Relaxed point defects in WCoB (Pnma)

Each is one defect in a periodic cell, named by the atoms that it adds and removes. Nearby atoms may have rearranged, and its site needn't be the most stable one. Unless it was free, the lattice is the bulk crystal's, which may come from another functional.

Cu in place of one W atom (B24Co24CuW23, net moment 1.1 μB), relaxed in r2SCAN:
72
Lattice="5.6956 -3.232 -6.5721 11.3912 -6.464 0 0 -9.696 0" pbc="T T T"
Co 12.228 -15.353 -6.187
Co 6.506 -12.121 -6.185
Co 12.205 -12.124 -6.187
Co 6.513 -8.892 -6.182
Co 12.204 -8.885 -6.183
Co 6.511 -5.652 -6.191
B 10.11 -15.352 -5.76
B 10.104 -12.136 -5.772
B 10.099 -8.871 -5.769
B 15.783 -18.583 -5.747
B 15.781 -15.355 -5.735
B 15.782 -12.118 -5.742
W 14.082 -16.977 -5.421
W 8.398 -13.743 -5.433
W 14.081 -13.732 -5.423
W 8.398 -10.506 -5.432
W 14.087 -10.498 -5.422
W 8.393 -7.264 -5.423
W 11.232 -13.742 -4.434
W 5.545 -10.496 -4.425
W 11.238 -10.504 -4.436
W 5.542 -7.271 -4.434
W 11.23 -7.266 -4.426
W 5.546 -4.049 -4.426
B 7.263 -12.122 -4.159
B 12.928 -15.354 -4.117
B 12.926 -12.119 -4.112
B 7.243 -8.883 -4.107
B 12.935 -8.887 -4.102
B 7.24 -5.659 -4.105
Co 9.353 -12.122 -3.674
Co 3.644 -8.879 -3.675
Co 9.345 -8.903 -3.663
Co 3.644 -5.664 -3.675
Co 9.343 -5.64 -3.656
Co 3.707 -2.424 -3.647
Co 13.432 -16.97 -2.903
Co 7.693 -13.704 -2.892
Co 13.415 -13.737 -2.9
Co 7.695 -10.535 -2.896
Co 13.433 -10.5 -2.906
Co 7.736 -7.271 -2.899
B 9.853 -13.73 -2.454
B 4.169 -10.5 -2.461
B 9.853 -10.509 -2.46
B 4.143 -7.272 -2.466
B 9.839 -7.273 -2.455
B 4.171 -4.045 -2.462
W 11.541 -15.356 -2.137
Cu 5.838 -12.117 -2.149
W 11.544 -12.118 -2.136
W 5.842 -8.871 -2.136
W 11.544 -8.886 -2.138
W 5.841 -5.672 -2.134
W 2.998 -8.891 -1.152
W 2.998 -5.65 -1.156
W 8.696 -12.119 -1.145
W 8.687 -8.897 -1.144
W 8.687 -5.65 -1.142
W 3.014 -2.428 -1.149
B 6.99 -10.508 -0.828
B 1.303 -7.272 -0.821
B 7.002 -7.272 -0.81
B 1.306 -4.037 -0.821
B 6.99 -4.037 -0.824
B 1.309 -0.81 -0.825
Co 10.58 -13.731 -0.375
Co 4.891 -10.511 -0.412
Co 10.579 -10.508 -0.379
Co 4.879 -7.271 -0.375
Co 10.577 -7.274 -0.375
Co 4.892 -4.034 -0.412

Cu in place of one Co atom (B24Co23CuW24), relaxed in r2SCAN:
72
Lattice="5.6956 -3.232 -6.5721 11.3912 -6.464 0 0 -9.696 0" pbc="T T T"
Co 12.2 -15.348 -6.188
Cu 6.52 -12.119 -6.192
Co 12.2 -12.122 -6.19
Co 6.507 -8.907 -6.187
Co 12.201 -8.89 -6.188
Co 6.507 -5.639 -6.186
B 10.085 -15.353 -5.751
B 10.08 -12.119 -5.75
B 10.086 -8.888 -5.751
B 15.728 -18.585 -5.717
B 15.78 -15.35 -5.748
B 15.782 -12.122 -5.746
W 14.081 -16.965 -5.425
W 8.4 -13.754 -5.412
W 14.084 -13.733 -5.425
W 8.4 -10.484 -5.412
W 14.08 -10.509 -5.422
W 8.387 -7.273 -5.425
W 11.235 -13.734 -4.433
W 5.529 -10.49 -4.417
W 11.236 -10.504 -4.433
W 5.543 -7.273 -4.437
W 11.237 -7.274 -4.435
W 5.532 -4.053 -4.418
B 12.94 -15.349 -4.114
B 7.254 -12.119 -4.07
B 12.93 -12.121 -4.108
B 7.237 -8.881 -4.106
B 12.932 -8.89 -4.107
B 7.237 -5.663 -4.107
Co 9.357 -12.12 -3.669
Co 3.659 -8.887 -3.67
Co 9.357 -8.888 -3.67
Co 3.662 -5.655 -3.671
Co 9.356 -5.656 -3.671
Co 3.656 -2.426 -3.664
Co 13.43 -16.969 -2.908
Co 7.732 -13.744 -2.903
Co 13.432 -13.733 -2.908
Co 7.733 -10.495 -2.901
Co 13.427 -10.507 -2.9
Co 7.734 -7.272 -2.901
B 9.846 -13.738 -2.462
B 4.151 -10.509 -2.462
B 9.852 -10.502 -2.462
B 4.155 -7.269 -2.467
B 9.847 -7.272 -2.464
B 4.154 -4.038 -2.462
W 11.546 -15.353 -2.174
W 5.852 -12.12 -2.137
W 11.543 -12.12 -2.139
W 5.849 -8.886 -2.139
W 11.546 -8.888 -2.138
W 5.851 -5.659 -2.138
W 3.001 -8.887 -1.155
W 3.009 -5.649 -1.153
W 3.007 -2.432 -1.151
W 8.7 -12.121 -1.148
W 8.703 -8.886 -1.146
W 8.698 -5.658 -1.144
B 1.322 -7.249 -0.87
B 1.321 -0.831 -0.869
B 7.002 -10.502 -0.823
B 7.001 -7.274 -0.823
B 1.303 -4.041 -0.818
B 6.998 -4.04 -0.82
Co 10.577 -13.746 -0.383
Co 4.88 -10.503 -0.384
Co 10.584 -10.504 -0.383
Co 4.88 -7.273 -0.383
Co 10.577 -7.262 -0.381
Co 4.886 -4.04 -0.384

Cu in place of one B atom (B23Co24CuW24), relaxed in r2SCAN:
72
Lattice="5.6956 -3.232 -6.5721 11.3912 -6.464 0 0 -9.696 0" pbc="T T T"
Co 12.22 -15.371 -6.179
Co 6.522 -12.119 -6.191
Co 12.275 -12.117 -6.205
Co 6.492 -8.875 -6.196
Co 12.224 -8.871 -6.185
Co 6.491 -5.67 -6.199
B 15.791 -18.583 -5.751
B 15.78 -12.119 -5.751
B 10.085 -15.364 -5.737
B 15.783 -15.355 -5.748
Cu 10.017 -12.12 -5.738
B 10.083 -8.876 -5.739
W 14.096 -16.973 -5.422
W 8.336 -13.818 -5.405
W 14.092 -13.735 -5.418
W 14.095 -10.5 -5.421
W 8.333 -10.422 -5.404
W 8.382 -7.272 -5.422
W 11.264 -13.782 -4.412
W 5.543 -10.507 -4.433
W 11.262 -10.455 -4.413
W 5.536 -7.272 -4.437
W 11.241 -7.275 -4.428
W 5.543 -4.037 -4.44
B 12.952 -15.362 -4.101
B 7.262 -12.12 -4.122
B 12.92 -12.115 -4.117
B 7.214 -8.871 -4.082
B 12.951 -8.883 -4.109
B 7.222 -5.673 -4.1
Co 3.659 -8.888 -3.673
Co 9.352 -8.881 -3.662
Co 3.658 -5.65 -3.672
Co 9.358 -5.665 -3.662
Co 3.664 -2.429 -3.67
Co 9.32 -12.118 -3.56
Co 13.431 -16.978 -2.908
Co 7.724 -13.757 -2.892
Co 13.428 -13.724 -2.911
Co 7.712 -10.487 -2.886
Co 13.43 -10.506 -2.903
Co 7.729 -7.268 -2.9
B 9.851 -13.742 -2.453
B 4.157 -10.514 -2.481
B 9.846 -10.497 -2.455
B 4.152 -7.262 -2.483
B 9.851 -7.272 -2.457
B 4.156 -4.04 -2.467
W 5.864 -12.138 -2.153
W 11.546 -15.356 -2.136
W 11.546 -12.117 -2.142
W 5.833 -8.884 -2.115
W 11.545 -8.887 -2.137
W 5.853 -5.642 -2.149
W 2.969 -8.886 -1.213
W 8.702 -8.885 -1.15
W 2.996 -5.646 -1.153
W 2.999 -2.436 -1.152
W 8.692 -12.124 -1.129
W 8.703 -5.654 -1.143
B 7.011 -10.515 -0.826
B 1.304 -7.266 -0.826
B 7.012 -7.259 -0.833
B 1.299 -4.04 -0.826
B 7.007 -4.042 -0.824
B 1.308 -0.813 -0.822
Co 4.913 -10.609 -0.465
Co 4.91 -7.167 -0.461
Co 10.591 -13.74 -0.386
Co 10.571 -10.506 -0.392
Co 10.586 -7.268 -0.384
Co 4.882 -4.04 -0.378
